Relaxed structures: Fm-3m Ca(110) on P63/m Nb3S4(10-10)

3 cells of Ca(110) on 2 of Nb3S4(10-10), with [1-1-2] along [0001]; the film is strained by −0.4% and −0.5% in the plane and +0.3% along its normal. The learned potential PET-MAD placed the film on the substrate, for up to three pairs of terminations. DFT then relaxed up to 6 Å on each side of the interface, with the rest of the substrate held and the rest of the film rigid, and the same atoms of each slab alone.

The interface (Ca18Nb24S32), relaxed in r2SCAN+rVV10:
74
Lattice="6.7696 0 0 0 9.5864 0 0 0 40.32" pbc="T T F"
Nb 0.849 5.405 7.157
Nb 4.234 5.405 7.157
S 0.851 3.073 7.376
S 4.236 3.073 7.376
S 2.539 6.633 8.433
S 5.924 6.633 8.433
Nb 2.545 4.138 8.852
Nb 5.93 4.138 8.852
S 2.54 1.959 10.314
S 5.925 1.959 10.314
S 0.846 4.811 10.714
S 4.231 4.811 10.714
S 0.847 8.518 10.826
S 4.232 8.518 10.826
Nb 2.54 6.75 11.055
Nb 5.925 6.75 11.055
Nb 0.849 1.276 11.966
Nb 4.234 1.276 11.966
Nb 2.539 3.545 12.224
Nb 5.924 3.545 12.224
Nb 0.846 7.66 13.156
Nb 4.231 7.66 13.156
S 2.539 5.895 13.387
S 5.923 5.895 13.387
S 2.539 0 13.483
S 5.923 0 13.483
S 0.846 2.865 13.865
S 4.231 2.865 13.865
Nb 0.846 0.68 15.315
Nb 4.231 0.68 15.315
S 0.846 7.823 15.773
S 4.231 7.823 15.773
S 2.539 1.763 16.728
S 5.923 1.763 16.728
Nb 2.539 8.906 17.186
Nb 5.923 8.906 17.186
S 2.532 6.71 18.688
S 5.94 6.747 18.676
S 0.838 0.026 19.006
S 4.231 0.018 19.016
S 4.24 3.748 19.101
S 0.822 3.773 19.112
Nb 2.528 1.981 19.273
Nb 5.918 1.974 19.344
Nb 4.262 6.055 20.305
Nb 0.824 6.093 20.364
Nb 2.517 8.36 20.504
Nb 5.938 8.378 20.518
Nb 4.064 2.943 21.404
Nb 0.981 2.957 21.4
S 2.476 1.118 21.593
S 5.901 1.259 21.796
S 2.574 4.872 21.89
S 5.902 4.71 22.023
S 4.247 7.63 22.148
S 0.827 7.811 22.245
Ca 3.814 0.132 23.613
Ca 0.953 5.631 23.814
Ca 4.248 5.731 24.145
Ca 6.054 2.688 24.157
Ca 0.319 8.774 25.214
Ca 2.562 2.639 25.786
Ca 3.439 8.284 27.246
Ca 0.744 5.352 27.393
Ca 5.66 1.875 27.579
Ca 2.096 1.89 29.417
Ca 4.352 5.085 29.417
Ca 6.609 8.281 29.417
Ca 5.484 1.887 31.34
Ca 0.971 5.083 31.34
Ca 3.227 8.278 31.34
Ca 2.103 1.887 33.226
Ca 4.36 5.082 33.226
Ca 6.616 8.277 33.226

The strained slab of Fm-3m Ca(110) alone (Ca18), relaxed in r2SCAN+rVV10:
18
Lattice="6.7696 0 0 0 9.5864 0 0 0 23.04" pbc="T T F"
Ca 5.475 1.923 6.723
Ca 0.974 5.11 6.719
Ca 3.226 8.309 6.723
Ca 2.086 1.913 8.611
Ca 4.347 5.109 8.61
Ca 6.605 8.305 8.608
Ca 5.465 1.909 10.529
Ca 0.954 5.104 10.526
Ca 3.21 8.3 10.525
Ca 2.076 1.907 12.513
Ca 4.332 5.102 12.513
Ca 6.589 8.298 12.513
Ca 5.464 1.905 14.435
Ca 0.951 5.1 14.435
Ca 3.208 8.296 14.435
Ca 2.084 1.904 16.321
Ca 4.34 5.099 16.321
Ca 6.597 8.295 16.321
